Relaxed structures from a DFT study of C on S's site in free-standing monolayer PdS2 (pentagonal)

They can include metastable forms and reference structures, such as a clean host or a free molecule. Learned potentials proposed many of the starting structures, and made any amorphous part.

A slab (CPd24S47, charge +2), relaxed in r2SCAN+rVV10:
72
Lattice="16.2222 11.0517 0 -16.2222 11.0517 0 0 0 17" pbc="T T F"
S -13.536 9.501 7.7
S 9.683 6.756 7.849
S -8.123 9.514 7.844
S 13.485 9.57 7.834
S -11.971 12.292 7.843
S 4.275 17.8 7.809
S 2.659 3.967 7.917
S -6.521 6.746 7.894
S -1.128 6.732 7.928
S 4.261 6.746 7.897
S -2.718 9.515 7.897
S 2.669 9.509 7.9
S 8.081 9.52 7.854
S -6.532 12.281 7.865
S -1.124 12.289 7.89
S 4.267 12.281 7.879
S 9.684 12.295 7.882
S -8.133 15.041 7.854
S 2.673 15.049 7.875
S 8.103 15.044 7.877
S -2.711 15.068 7.884
S -1.132 17.864 7.912
S -2.703 3.947 8.015
Pd -14.209 11.631 8.332
S -1.068 1.135 8.435
Pd -11.394 8.91 8.41
Pd -0.536 20.113 8.397
Pd 4.826 3.374 8.507
Pd -8.685 6.146 8.503
Pd 7.535 6.142 8.499
Pd -5.979 8.904 8.515
Pd 4.825 8.902 8.52
Pd 10.234 8.908 8.486
C -16.139 10.996 8.462
Pd -8.69 11.665 8.481
Pd -3.275 11.674 8.523
Pd 2.122 11.671 8.528
Pd 7.529 11.674 8.505
Pd -5.981 14.436 8.497
Pd 4.828 14.438 8.501
Pd -0.569 14.452 8.53
Pd -3.274 17.219 8.517
Pd 2.122 17.222 8.471
Pd -3.277 6.126 8.579
Pd 2.122 6.126 8.562
Pd -0.577 8.901 8.552
Pd 10.239 14.433 8.569
Pd -0.54 3.353 8.661
Pd 12.946 11.642 8.651
S 1.584 19.411 9.035
S 5.391 5.521 9.147
S -9.256 8.303 9.114
S 6.982 8.296 9.143
S -10.857 11.047 9.075
S -5.428 11.061 9.149
S 5.383 11.056 9.145
S -9.242 13.814 9.13
S -3.831 13.833 9.143
S -5.429 16.593 9.13
S 5.376 16.595 9.11
S -3.823 19.372 9.121
S 1.601 2.69 9.202
S -5.437 5.537 9.21
S -0.017 5.531 9.24
S -3.833 8.294 9.173
S 1.573 8.287 9.192
S 10.76 11.049 9.16
S -0.026 11.063 9.186
S 1.577 13.83 9.165
S 6.977 13.827 9.152
S -0.012 16.621 9.167
S -3.85 2.762 9.3

A slab (CPd24S47, charge +1, net moment 1 μB), relaxed in r2SCAN+rVV10:
72
Lattice="16.2222 11.0517 0 -16.2222 11.0517 0 0 0 17" pbc="T T F"
S 13.176 9.316 7.381
S -1.214 17.732 7.57
S 9.642 12.26 7.667
S -2.766 14.969 7.719
S -6.509 6.711 7.821
S 9.64 6.702 7.789
S -2.69 9.459 7.818
S 8.019 9.512 7.79
S -1.128 12.255 7.799
S 2.649 15.112 7.816
S 8.117 15.056 7.769
S 4.2 17.916 7.782
S -8.128 9.529 7.863
S -13.655 9.755 7.892
S 15.216 11.27 7.948
S -6.536 12.239 7.866
S 4.255 12.317 7.858
S -8.151 15.03 7.935
S -1.04 6.699 7.977
S 4.317 6.799 8.035
S 2.685 9.545 7.961
S -11.906 12.364 8.048
Pd -0.814 19.968 7.957
S -2.451 3.808 8.071
S 2.778 4.099 8.124
Pd 12.916 11.46 8.257
Pd -3.337 17.129 8.328
Pd -8.694 6.153 8.417
Pd 10.168 8.865 8.384
Pd 7.513 11.694 8.415
Pd -0.605 14.436 8.392
Pd 10.281 14.373 8.371
Pd 4.807 14.491 8.424
Pd 2.041 17.292 8.36
Pd -3.195 6.029 8.512
Pd -5.969 8.851 8.475
Pd -11.474 8.989 8.507
Pd -3.272 11.617 8.456
Pd 2.116 11.717 8.516
Pd -5.984 14.395 8.486
C 0.045 1.269 8.607
Pd 7.54 6.154 8.577
Pd -0.559 8.903 8.558
Pd 4.841 8.96 8.608
Pd -8.669 11.66 8.585
Pd -14.188 11.978 8.6
Pd 4.924 3.445 8.686
Pd 2.185 6.229 8.724
S 1.292 19.476 8.833
Pd -0.27 3.259 8.878
S 10.744 11.028 8.944
S -3.892 19.279 8.931
S 12.429 13.615 9.025
S 6.975 13.858 9.049
S -0.102 16.635 8.963
S 5.348 16.648 9.011
S -5.379 5.445 9.074
S -3.809 8.2 9.063
S -9.305 8.297 9.066
S -5.405 11.006 9.134
S -3.823 13.778 9.077
S 1.537 13.884 9.103
S -5.443 16.554 9.088
S 7.007 8.339 9.191
S -10.821 11.072 9.25
S -0.037 11.088 9.152
S 5.388 11.134 9.164
S 5.437 5.595 9.344
S 1.582 8.378 9.306
S -9.164 13.821 9.303
S 0.033 5.569 9.365
S 1.883 2.969 9.619

A slab (CPd24S47, charge +1, net moment 1 μB), relaxed in r2SCAN+rVV10:
72
Lattice="16.2222 11.0517 0 -16.2222 11.0517 0 0 0 17" pbc="T T F"
S -13.536 9.502 7.703
S 9.684 6.753 7.849
S -8.121 9.516 7.847
S 13.485 9.564 7.836
S -11.972 12.292 7.845
S 4.273 17.801 7.807
S 2.661 3.968 7.919
S -6.522 6.745 7.89
S -1.132 6.736 7.924
S 4.262 6.747 7.899
S -2.72 9.515 7.895
S 2.67 9.511 7.899
S 8.081 9.52 7.858
S -6.531 12.279 7.866
S -1.128 12.292 7.896
S 4.266 12.283 7.88
S 9.681 12.293 7.877
S -8.13 15.044 7.858
S 2.672 15.05 7.876
S 8.104 15.045 7.877
S -2.713 15.065 7.888
S -1.134 17.863 7.92
S -2.705 3.945 8.005
Pd -14.21 11.631 8.339
S -1.07 1.135 8.429
Pd -11.394 8.91 8.414
Pd -0.536 20.111 8.401
Pd 4.826 3.375 8.512
Pd -8.685 6.147 8.504
Pd 7.535 6.143 8.505
Pd -5.979 8.903 8.519
Pd 4.825 8.903 8.525
Pd 10.234 8.908 8.491
C -16.138 10.995 8.464
Pd -8.69 11.666 8.485
Pd -3.277 11.674 8.53
Pd 2.121 11.672 8.533
Pd 7.529 11.675 8.509
Pd -5.981 14.435 8.504
Pd 4.828 14.439 8.504
Pd -0.57 14.453 8.539
Pd -3.276 17.218 8.525
Pd 2.121 17.222 8.477
Pd -3.278 6.125 8.575
Pd 2.122 6.127 8.562
Pd -0.578 8.902 8.554
Pd 12.946 11.641 8.646
Pd 10.239 14.432 8.567
Pd -0.542 3.352 8.657
S 1.583 19.412 9.045
S -9.257 8.304 9.117
S -10.855 11.048 9.082
S -9.243 13.815 9.135
S -5.43 16.592 9.146
S 5.376 16.597 9.114
S -3.826 19.37 9.131
S 1.597 2.693 9.205
S -5.437 5.536 9.214
S -0.019 5.53 9.232
S 5.392 5.522 9.158
S -3.834 8.292 9.18
S 1.572 8.289 9.197
S 6.981 8.296 9.151
S -5.429 11.06 9.162
S -0.026 11.063 9.19
S 5.383 11.058 9.153
S 10.761 11.05 9.164
S -3.833 13.832 9.16
S 1.576 13.831 9.175
S 6.976 13.828 9.155
S -0.011 16.62 9.176
S -3.851 2.76 9.297

A slab (CPd24S47), relaxed in r2SCAN+rVV10:
72
Lattice="16.2222 11.0517 0 -16.2222 11.0517 0 0 0 17" pbc="T T F"
S -13.53 9.506 7.702
S 13.486 9.561 7.84
S -11.967 12.287 7.842
S 4.275 17.8 7.8
S 2.667 3.972 7.927
S -6.527 6.747 7.895
S -1.131 6.738 7.936
S 4.266 6.744 7.908
S 9.681 6.753 7.861
S -8.122 9.513 7.853
S -2.718 9.514 7.905
S 2.675 9.514 7.906
S 8.08 9.516 7.873
S -6.535 12.28 7.873
S -1.128 12.293 7.909
S 4.268 12.281 7.881
S 9.678 12.291 7.885
S -8.132 15.042 7.868
S 8.103 15.042 7.884
S -2.712 15.062 7.898
S 2.677 15.052 7.875
S -1.133 17.862 7.931
S -2.703 3.945 8.003
Pd -14.207 11.63 8.347
S -1.068 1.133 8.424
Pd -11.393 8.91 8.421
Pd -0.534 20.111 8.404
Pd 4.827 3.373 8.523
Pd -8.688 6.145 8.508
Pd 7.534 6.141 8.521
Pd -5.981 8.904 8.531
Pd 4.826 8.903 8.54
Pd 10.233 8.907 8.506
C -16.132 10.993 8.469
Pd -8.692 11.664 8.493
Pd -3.278 11.673 8.54
Pd 2.125 11.674 8.545
Pd 7.528 11.672 8.522
Pd -5.982 14.435 8.519
Pd 4.829 14.439 8.511
Pd -0.568 14.453 8.548
Pd -3.275 17.217 8.535
Pd 2.125 17.224 8.482
Pd -3.278 6.125 8.58
Pd 2.125 6.129 8.576
Pd -0.576 8.902 8.565
Pd 12.947 11.64 8.645
Pd 10.238 14.431 8.574
Pd -0.542 3.352 8.659
S -9.26 8.3 9.129
S -10.854 11.049 9.104
S 5.374 16.601 9.128
S -3.826 19.369 9.141
S 1.587 19.417 9.053
S 1.596 2.695 9.211
S -5.437 5.535 9.218
S -0.015 5.528 9.239
S 5.393 5.521 9.186
S -3.836 8.29 9.191
S 1.575 8.293 9.21
S 6.979 8.292 9.173
S -5.431 11.06 9.175
S -0.021 11.062 9.2
S 5.383 11.06 9.173
S 10.763 11.051 9.175
S -9.246 13.811 9.151
S -3.835 13.83 9.175
S 1.58 13.836 9.186
S 6.974 13.826 9.168
S -5.429 16.592 9.161
S -0.004 16.618 9.183
S -3.85 2.759 9.298

A slab (CPd24S47), relaxed in HSE06:
72
Lattice="16.2796 11.0471 0 -16.2796 11.0471 0 0 0 17" pbc="T T F"
S -13.581 9.505 7.72
S 13.543 9.558 7.849
S 4.276 17.796 7.803
S 2.678 3.966 7.936
S -6.558 6.741 7.899
S -1.146 6.733 7.939
S 4.272 6.741 7.902
S 9.707 6.748 7.852
S -8.147 9.508 7.852
S -2.723 9.508 7.904
S 2.69 9.509 7.898
S 8.116 9.512 7.862
S -12.026 12.281 7.857
S -6.569 12.273 7.868
S -1.142 12.286 7.905
S 4.274 12.276 7.873
S 9.707 12.289 7.882
S -8.157 15.033 7.861
S 2.691 15.046 7.873
S 8.141 15.035 7.883
S -2.717 15.054 7.894
S -1.145 17.854 7.936
S -2.705 3.941 8.024
Pd -11.438 8.909 8.411
Pd -14.261 11.627 8.355
Pd -0.537 20.097 8.406
S -1.067 1.125 8.462
Pd 4.84 3.372 8.509
Pd -8.72 6.142 8.489
Pd 7.559 6.139 8.494
Pd -6.005 8.9 8.513
Pd -0.58 8.898 8.544
Pd 4.842 8.9 8.512
Pd 10.269 8.903 8.481
C -16.19 10.99 8.477
Pd -8.726 11.659 8.474
Pd -3.292 11.668 8.519
Pd 2.13 11.669 8.521
Pd 7.555 11.668 8.495
Pd -6.006 14.429 8.494
Pd -0.573 14.446 8.529
Pd 4.844 14.434 8.487
Pd -3.288 17.208 8.516
Pd 2.128 17.216 8.471
Pd -3.292 6.122 8.572
Pd 2.131 6.128 8.558
Pd 12.998 11.633 8.642
Pd 10.275 14.424 8.564
Pd -0.542 3.347 8.663
S 1.582 19.404 9.036
S 5.418 5.522 9.144
S -9.303 8.297 9.093
S 6.996 8.291 9.126
S -10.886 11.046 9.079
S 10.811 11.046 9.131
S -5.446 11.058 9.135
S 5.409 11.057 9.127
S -9.287 13.807 9.113
S -3.859 13.825 9.135
S 1.577 13.83 9.147
S 6.99 13.82 9.126
S -5.445 16.585 9.119
S 5.398 16.595 9.089
S -3.849 19.36 9.105
S 1.594 2.703 9.199
S -5.452 5.535 9.193
S -0.009 5.527 9.205
S -3.86 8.289 9.157
S 1.573 8.292 9.17
S -0.016 11.059 9.159
S -0.002 16.609 9.153
S -3.872 2.755 9.28

A slab (CPd24S47, charge -1, net moment 1 μB), relaxed in r2SCAN+rVV10:
72
Lattice="16.2222 11.0517 0 -16.2222 11.0517 0 0 0 17" pbc="T T F"
S -13.519 9.502 7.702
S 13.489 9.533 7.777
S 4.273 17.8 7.833
S -2.721 3.979 7.908
S 9.673 6.747 7.936
S -6.534 6.753 7.928
S -8.126 9.514 7.907
S 8.074 9.51 7.948
S -11.959 12.302 7.871
S -6.536 12.284 7.945
S 9.667 12.275 7.91
S 8.086 15.042 7.914
S 2.675 15.051 7.937
S -1.133 17.847 7.946
S -1.063 1.151 7.972
S 2.663 3.968 8.017
S 4.267 6.742 8.003
S -1.116 6.762 7.968
S -2.717 9.523 7.962
S 2.674 9.512 8.007
S -1.124 12.297 7.988
S 4.269 12.272 7.96
S -8.135 15.041 7.956
S -2.711 15.057 7.96
C -16.148 11.005 8.307
Pd -14.216 11.629 8.313
Pd -0.535 20.115 8.363
Pd -0.556 3.344 8.548
Pd -8.692 6.145 8.549
Pd -11.396 8.91 8.452
Pd 12.972 11.649 8.516
Pd 2.118 17.231 8.519
Pd 4.82 3.37 8.607
Pd -3.272 6.138 8.573
Pd 7.529 6.136 8.61
Pd -5.985 8.905 8.579
Pd -0.577 8.914 8.629
Pd 4.823 8.899 8.636
Pd 10.236 8.908 8.56
Pd -8.694 11.661 8.554
Pd -3.277 11.677 8.608
Pd 2.123 11.677 8.632
Pd 7.527 11.669 8.586
Pd -5.981 14.436 8.597
Pd 4.825 14.435 8.57
Pd 10.238 14.417 8.558
Pd -0.564 14.458 8.614
Pd -3.274 17.217 8.569
Pd 2.114 6.128 8.659
S -10.866 11.049 9.138
S -3.794 19.389 9.139
S 1.576 19.436 9.052
S 1.538 2.646 9.216
S -3.812 2.76 9.196
S -5.421 5.52 9.206
S -0.035 5.505 9.249
S -9.264 8.299 9.178
S -3.835 8.288 9.233
S -5.43 11.057 9.233
S 10.804 11.055 9.17
S -9.251 13.802 9.228
S -3.831 13.833 9.247
S 6.975 13.83 9.213
S -5.423 16.596 9.224
S -0.009 16.63 9.224
S 5.369 16.604 9.168
S 5.387 5.519 9.285
S 1.563 8.286 9.298
S 6.979 8.291 9.256
S -0.022 11.07 9.283
S 5.383 11.06 9.264
S 1.582 13.843 9.257

A slab (CPd24S47, charge -1, net moment 1 μB), relaxed in HSE06:
72
Lattice="16.2796 11.0471 0 -16.2796 11.0471 0 0 0 17" pbc="T T F"
S -13.566 9.493 7.718
S 13.555 9.531 7.777
S -1.06 1.144 7.911
S -2.73 3.985 7.909
S -6.564 6.75 7.942
S -8.148 9.51 7.924
S -12.016 12.296 7.898
S 9.697 12.265 7.919
S 8.122 15.035 7.925
S 4.272 17.795 7.855
S 2.675 3.959 8.04
S 4.276 6.739 8.032
S 9.699 6.742 7.954
S -1.126 6.76 7.989
S -2.723 9.52 7.99
S 2.691 9.507 8.033
S 8.113 9.507 7.968
S -6.566 12.28 7.968
S -1.136 12.289 8.019
S 4.274 12.266 7.99
S -8.156 15.034 7.98
S -2.713 15.05 7.988
S 2.691 15.042 7.962
S -1.145 17.836 7.967
C -16.21 11.002 8.309
Pd -14.27 11.621 8.313
Pd -0.536 20.101 8.37
Pd -0.566 3.334 8.538
Pd -8.723 6.144 8.544
Pd -11.439 8.909 8.453
Pd 13.032 11.645 8.496
Pd 10.275 14.409 8.545
Pd 2.122 17.222 8.527
Pd 4.835 3.367 8.614
Pd -3.283 6.136 8.573
Pd 7.557 6.134 8.616
Pd -6.006 8.901 8.581
Pd -0.583 8.909 8.638
Pd 4.843 8.896 8.644
Pd 10.277 8.905 8.551
Pd -8.726 11.656 8.555
Pd -3.291 11.672 8.62
Pd 2.131 11.67 8.645
Pd 7.557 11.666 8.587
Pd -6.002 14.432 8.604
Pd -0.568 14.449 8.626
Pd 4.843 14.431 8.572
Pd -3.285 17.211 8.572
Pd 2.122 6.122 8.663
S 1.575 19.424 9.042
S -10.896 11.046 9.124
S 10.857 11.051 9.147
S 5.396 16.599 9.147
S -3.812 19.389 9.107
S 1.525 2.64 9.195
S -3.837 2.76 9.158
S -5.432 5.515 9.183
S -0.027 5.506 9.235
S -9.305 8.296 9.158
S -3.862 8.285 9.222
S 7.001 8.29 9.244
S -5.445 11.053 9.223
S -9.292 13.795 9.215
S -3.853 13.829 9.238
S 1.58 13.837 9.249
S 6.996 13.827 9.193
S -5.435 16.592 9.213
S -0.008 16.622 9.216
S 5.415 5.517 9.275
S 1.558 8.279 9.282
S -0.016 11.064 9.28
S 5.414 11.058 9.251

A slab (CPd24S47, charge -2), relaxed in r2SCAN+rVV10:
72
Lattice="16.2222 11.0517 0 -16.2222 11.0517 0 0 0 17" pbc="T T F"
S -13.516 9.509 7.633
S 13.497 9.521 7.625
S -1.054 1.161 7.837
S -2.71 3.989 7.831
S 9.66 6.735 7.833
S -8.127 9.509 7.841
S -11.947 12.319 7.788
S 9.644 12.272 7.781
S 8.07 15.04 7.832
S 4.276 17.795 7.761
S -6.535 6.753 7.851
S 8.048 9.502 7.865
S -6.532 12.279 7.889
S -8.14 15.034 7.898
S -2.7 15.043 7.919
S 2.666 15.05 7.942
S -1.121 17.841 7.865
S 2.658 3.982 8.038
S 4.269 6.749 8.008
S -1.103 6.778 7.982
S -2.702 9.521 7.97
S -1.11 12.297 8.014
S 4.266 12.264 7.955
S 2.663 9.516 8.078
C -16.141 11.01 8.139
Pd -14.224 11.637 8.228
Pd -0.528 20.128 8.243
Pd -11.403 8.906 8.384
Pd 10.221 8.903 8.437
Pd 12.974 11.651 8.359
Pd 10.228 14.403 8.448
Pd -0.548 3.346 8.478
Pd -8.694 6.143 8.474
Pd -3.271 6.141 8.525
Pd -5.991 8.901 8.526
Pd -8.695 11.655 8.486
Pd 7.521 11.665 8.511
Pd -5.983 14.433 8.535
Pd 4.819 14.43 8.542
Pd -3.274 17.22 8.469
Pd 2.115 17.243 8.475
Pd 4.816 3.367 8.58
Pd 7.529 6.129 8.553
Pd -3.277 11.681 8.595
Pd -0.556 14.468 8.61
Pd 2.108 6.138 8.691
Pd -0.569 8.925 8.673
Pd 4.819 8.898 8.656
Pd 2.119 11.687 8.676
S 10.804 11.049 9.009
S -3.783 19.404 9
S 1.573 19.455 8.987
S -3.805 2.75 9.078
S -5.427 5.502 9.106
S -9.264 8.298 9.109
S -10.873 11.053 9.058
S 6.982 13.83 9.145
S -5.423 16.605 9.12
S 5.37 16.609 9.106
S 1.532 2.623 9.193
S -0.037 5.487 9.234
S -3.839 8.283 9.211
S 6.996 8.289 9.208
S -5.438 11.053 9.18
S -9.247 13.794 9.17
S -3.829 13.844 9.212
S -0.013 16.652 9.175
S 5.397 5.518 9.272
S -0.022 11.081 9.325
S 5.395 11.067 9.259
S 1.588 13.862 9.287
S 1.568 8.286 9.375

A slab (CPd24S47, charge -2, net moment 2 μB), relaxed in r2SCAN+rVV10:
72
Lattice="16.2222 11.0517 0 -16.2222 11.0517 0 0 0 17" pbc="T T F"
S -13.523 9.504 7.66
S 13.496 9.525 7.705
S -2.719 3.979 7.842
S 4.272 17.799 7.838
S -1.057 1.15 7.912
S -6.534 6.747 7.894
S 9.666 6.739 7.913
S -8.126 9.52 7.891
S -2.709 9.522 7.936
S -11.958 12.311 7.868
S -6.535 12.28 7.929
S 9.659 12.267 7.877
S -2.702 15.047 7.924
S 8.082 15.045 7.905
S -1.117 17.84 7.901
S 2.657 3.981 8.014
S -1.102 6.766 7.963
S 8.065 9.511 7.957
S -1.106 12.294 7.997
S 4.266 12.273 8.019
S -8.138 15.044 7.959
S 2.663 15.05 7.952
S 4.266 6.751 8.059
S 2.663 9.519 8.053
C -16.141 11.002 8.254
Pd -14.214 11.63 8.28
Pd -0.53 20.111 8.309
Pd -11.397 8.916 8.433
Pd -0.557 3.337 8.505
Pd -3.259 6.129 8.539
Pd -8.695 6.152 8.534
Pd -5.98 8.904 8.546
Pd 10.24 8.906 8.518
Pd 12.984 11.638 8.454
Pd -8.698 11.667 8.543
Pd 10.24 14.415 8.513
Pd -3.26 17.21 8.521
Pd 2.116 17.236 8.517
Pd 4.823 3.378 8.613
Pd 7.526 6.14 8.622
Pd -0.576 8.913 8.641
Pd -3.263 11.671 8.596
Pd 7.523 11.674 8.595
Pd -5.975 14.437 8.574
Pd 4.825 14.446 8.59
Pd -0.561 14.458 8.614
Pd 2.111 6.129 8.689
Pd 4.827 8.91 8.683
Pd 2.12 11.681 8.684
S 1.577 19.447 9.026
S -3.803 2.752 9.124
S -9.266 8.306 9.149
S -10.876 11.053 9.133
S 10.809 11.056 9.123
S -3.783 19.386 9.07
S 1.531 2.643 9.192
S -5.423 5.517 9.165
S -0.043 5.495 9.245
S -3.83 8.28 9.192
S -5.432 11.055 9.211
S -9.251 13.802 9.219
S -3.822 13.832 9.214
S 6.979 13.838 9.205
S -5.415 16.601 9.189
S -0.015 16.639 9.212
S 5.363 16.619 9.183
S 5.382 5.519 9.327
S 1.555 8.286 9.34
S 6.986 8.292 9.268
S -0.03 11.072 9.315
S 5.381 11.073 9.323
S 1.578 13.855 9.292

A slab (CPd24S47, charge -2), relaxed in HSE06:
72
Lattice="16.2796 11.0471 0 -16.2796 11.0471 0 0 0 17" pbc="T T F"
S 13.557 9.508 7.635
S -13.559 9.5 7.671
S -1.048 1.15 7.806
S -2.717 3.989 7.845
S -11.998 12.315 7.838
S 9.667 12.257 7.813
S 4.277 17.791 7.805
S 9.683 6.722 7.889
S -6.566 6.751 7.887
S -8.149 9.505 7.888
S 8.082 9.494 7.912
S -6.563 12.274 7.947
S 8.103 15.032 7.864
S -1.138 17.829 7.91
S -1.113 6.782 8.007
S -2.709 9.52 8.012
S 4.273 12.257 8.007
S -8.161 15.026 7.96
S -2.704 15.034 7.973
S 2.684 15.04 7.979
S 2.674 3.971 8.083
S 4.283 6.744 8.059
S 2.684 9.511 8.112
C -16.197 11.005 8.127
S -1.125 12.291 8.063
Pd -14.281 11.631 8.242
Pd -0.527 20.117 8.26
Pd -11.444 8.904 8.409
Pd 13.031 11.642 8.35
Pd -0.549 3.337 8.471
Pd -8.725 6.14 8.494
Pd -3.277 6.137 8.533
Pd 10.257 8.895 8.46
Pd -8.726 11.649 8.521
Pd 7.548 11.659 8.539
Pd 10.265 14.388 8.451
Pd -3.287 17.211 8.5
Pd 2.119 17.232 8.499
Pd 4.834 3.365 8.617
Pd 7.554 6.124 8.596
Pd -6.012 8.895 8.552
Pd -3.289 11.674 8.631
Pd -6.003 14.427 8.58
Pd 4.838 14.425 8.564
Pd -0.56 14.459 8.64
Pd 2.119 6.135 8.707
Pd -0.575 8.922 8.688
Pd 4.84 8.894 8.686
Pd 2.128 11.679 8.7
S 10.854 11.039 8.999
S -3.8 19.402 8.988
S 1.571 19.441 8.991
S -3.824 2.748 9.054
S -5.432 5.494 9.095
S -9.305 8.292 9.116
S -10.903 11.05 9.07
S 7 13.826 9.148
S -5.436 16.596 9.146
S 5.396 16.603 9.108
S 1.523 2.621 9.194
S -0.026 5.489 9.215
S -3.863 8.276 9.211
S 7.012 8.286 9.226
S -5.449 11.045 9.2
S -9.289 13.785 9.193
S -3.85 13.837 9.232
S -0.009 16.642 9.185
S 5.421 5.515 9.296
S -0.014 11.076 9.335
S 5.421 11.061 9.275
S 1.586 13.854 9.289
S 1.562 8.282 9.365

A slab (CPd24S47), relaxed in rev-vdW-DF2:
72
Lattice="16.3053 11.1023 0 -16.3053 11.1023 0 0 0 17" pbc="T T F"
S -13.6 9.552 7.693
S 9.726 6.786 7.846
S -8.162 9.56 7.838
S 13.557 9.607 7.83
S -12.036 12.346 7.828
S 4.29 17.885 7.786
S 2.682 3.993 7.915
S -6.565 6.78 7.881
S -1.142 6.772 7.927
S 4.282 6.778 7.895
S -2.73 9.56 7.894
S 2.689 9.56 7.894
S 8.122 9.562 7.857
S -6.574 12.339 7.857
S 4.284 12.34 7.867
S -1.139 12.352 7.897
S 9.723 12.351 7.871
S -8.172 15.113 7.851
S -2.725 15.134 7.884
S 2.691 15.124 7.861
S 8.146 15.113 7.869
S -1.144 17.949 7.919
S -2.714 3.966 7.998
Pd -14.283 11.684 8.345
S -1.074 1.138 8.429
Pd -11.454 8.951 8.416
Pd -0.539 20.204 8.403
Pd 4.85 3.389 8.518
Pd -8.734 6.173 8.502
Pd 7.571 6.169 8.513
Pd -6.014 8.944 8.525
Pd 4.849 8.944 8.535
Pd 10.283 8.947 8.5
C -16.214 11.043 8.469
Pd -8.739 11.718 8.486
Pd -3.297 11.726 8.536
Pd 2.133 11.727 8.541
Pd 7.565 11.726 8.515
Pd -6.015 14.501 8.511
Pd -0.573 14.519 8.544
Pd 4.851 14.505 8.504
Pd -3.294 17.295 8.531
Pd 2.133 17.304 8.479
Pd -3.297 6.152 8.58
Pd 2.134 6.157 8.574
Pd -0.58 8.943 8.563
Pd 13.011 11.692 8.648
Pd 10.289 14.497 8.57
Pd -0.544 3.368 8.664
S -9.314 8.335 9.13
S -10.91 11.097 9.107
S 5.403 16.674 9.13
S -3.852 19.453 9.147
S 1.589 19.503 9.06
S 1.604 2.703 9.221
S 5.422 5.543 9.188
S -5.465 5.558 9.224
S -0.013 5.551 9.248
S -3.862 8.325 9.197
S 1.579 8.328 9.217
S 7.01 8.327 9.175
S -5.459 11.108 9.177
S -0.02 11.111 9.206
S 5.412 11.108 9.176
S 10.819 11.098 9.178
S -9.298 13.871 9.153
S -3.861 13.89 9.178
S 1.583 13.897 9.19
S 7.004 13.886 9.17
S -5.457 16.664 9.164
S -0.004 16.692 9.188
S -3.877 2.769 9.307

A slab (CPd24S47, charge -1, net moment 1 μB), relaxed in rev-vdW-DF2:
72
Lattice="16.3053 11.1023 0 -16.3053 11.1023 0 0 0 17" pbc="T T F"
S -13.589 9.549 7.687
S 13.561 9.577 7.757
S -12.025 12.36 7.847
S 4.29 17.883 7.811
S -2.725 3.997 7.9
S -6.571 6.786 7.901
S 9.716 6.778 7.91
S -8.165 9.56 7.881
S -2.726 9.569 7.95
S 8.113 9.554 7.921
S -6.573 12.342 7.922
S 4.286 12.33 7.945
S 9.708 12.336 7.878
S -8.175 15.111 7.933
S -2.721 15.128 7.943
S 2.689 15.123 7.924
S 8.129 15.112 7.888
S -1.14 17.935 7.931
S -1.066 1.153 8.014
S 2.681 3.994 7.999
S -1.126 6.797 7.959
S 4.286 6.777 7.989
S 2.689 9.56 8.002
S -1.132 12.357 7.979
C -16.225 11.053 8.307
Pd -14.289 11.683 8.307
Pd -11.456 8.949 8.438
Pd -0.536 20.21 8.354
Pd -8.737 6.172 8.53
Pd 10.285 8.946 8.538
Pd -8.74 11.713 8.538
Pd 13.033 11.699 8.507
Pd 10.287 14.483 8.542
Pd 2.129 17.311 8.512
Pd -0.552 3.363 8.551
Pd 4.845 3.385 8.595
Pd -3.29 6.165 8.566
Pd 7.567 6.163 8.596
Pd -6.017 8.945 8.564
Pd 4.847 8.94 8.635
Pd -0.579 8.957 8.632
Pd -3.295 11.73 8.602
Pd 2.133 11.731 8.634
Pd 7.563 11.721 8.568
Pd -6.013 14.501 8.583
Pd -0.567 14.526 8.611
Pd 4.848 14.501 8.559
Pd -3.292 17.296 8.556
Pd 2.126 6.158 8.657
S -10.92 11.096 9.131
S -3.821 19.474 9.135
S 1.581 19.522 9.056
S 1.553 2.661 9.223
S -3.839 2.767 9.197
S -5.45 5.542 9.199
S -9.316 8.334 9.167
S -3.861 8.322 9.232
S -5.457 11.103 9.228
S 10.857 11.102 9.152
S -9.302 13.86 9.222
S -3.855 13.895 9.246
S 7.007 13.89 9.205
S -5.449 16.668 9.214
S -0.006 16.706 9.226
S 5.4 16.677 9.163
S -0.031 5.527 9.255
S 5.418 5.539 9.285
S 1.569 8.321 9.313
S 7.013 8.325 9.253
S -0.02 11.119 9.294
S 5.414 11.109 9.266
S 1.587 13.906 9.266

A slab (CPd24S47, charge -2), relaxed in rev-vdW-DF2:
72
Lattice="16.3053 11.1023 0 -16.3053 11.1023 0 0 0 17" pbc="T T F"
S -13.581 9.554 7.622
S 13.571 9.564 7.614
S -1.057 1.164 7.813
S -2.718 4.011 7.806
S -6.573 6.788 7.842
S 9.706 6.766 7.846
S -8.165 9.557 7.842
S 9.687 12.329 7.772
S -12.014 12.378 7.785
S 8.113 15.11 7.824
S 4.293 17.878 7.755
S 8.092 9.545 7.872
S -6.569 12.338 7.899
S -8.177 15.105 7.911
S -2.711 15.115 7.925
S 2.683 15.121 7.938
S -1.131 17.926 7.863
S 2.676 4.004 8.03
S -1.112 6.816 7.968
S 4.29 6.783 8.01
S -2.713 9.57 7.966
S 4.284 12.322 7.955
S -1.12 12.356 8.017
S 2.681 9.563 8.077
C -16.221 11.057 8.126
Pd -14.297 11.69 8.219
Pd -0.53 20.22 8.238
Pd 13.042 11.703 8.345
Pd -11.461 8.945 8.385
Pd 10.275 8.942 8.448
Pd 10.28 14.469 8.44
Pd -0.551 3.362 8.464
Pd -8.739 6.17 8.475
Pd -3.287 6.169 8.516
Pd -6.02 8.94 8.532
Pd -8.74 11.708 8.498
Pd 7.559 11.717 8.519
Pd 4.844 14.496 8.547
Pd -3.29 17.299 8.482
Pd 2.126 17.322 8.479
Pd 4.84 3.382 8.589
Pd 7.566 6.156 8.573
Pd -3.294 11.734 8.609
Pd -6.012 14.498 8.556
Pd -0.559 14.534 8.621
Pd 2.12 6.166 8.695
Pd 4.844 8.938 8.67
Pd -0.573 8.967 8.676
Pd 2.131 11.74 8.686
S 10.869 11.099 9.013
S -3.804 19.492 9.015
S 1.575 19.542 8.99
S -3.825 2.758 9.068
S -5.45 5.521 9.107
S -9.316 8.331 9.121
S -10.928 11.098 9.071
S -5.445 16.677 9.149
S 5.4 16.682 9.118
S 1.531 2.628 9.194
S -0.036 5.505 9.233
S -3.862 8.314 9.22
S 7.027 8.323 9.235
S -5.462 11.097 9.202
S -9.301 13.851 9.195
S -3.85 13.904 9.238
S 7.015 13.89 9.158
S -0.01 16.727 9.19
S 5.425 5.538 9.294
S -0.019 11.127 9.342
S 5.426 11.115 9.279
S 1.593 13.922 9.303
S 1.57 8.319 9.386
